Relaxed crystal structures

PaPtIn (F-43m), relaxed in r2SCAN:
{"group": "F-43m", "cell": {"a": 6.644}, "sites": [["Pa", "4a", 0, 0, 0], ["Pt", "4c", 0.25, 0.25, 0.25], ["In", "4b", 0.5, 0.5, 0.5]]}

TaPtIn (F-43m), relaxed in r2SCAN:
{"group": "F-43m", "cell": {"a": 6.223}, "sites": [["Ta", "4a", 0, 0, 0], ["Pt", "4c", 0.25, 0.25, 0.25], ["In", "4b", 0.5, 0.5, 0.5]]}

TaPtTl (F-43m), relaxed in r2SCAN:
{"group": "F-43m", "cell": {"a": 6.274}, "sites": [["Ta", "4a", 0, 0, 0], ["Pt", "4c", 0.25, 0.25, 0.25], ["Tl", "4b", 0.5, 0.5, 0.5]]}
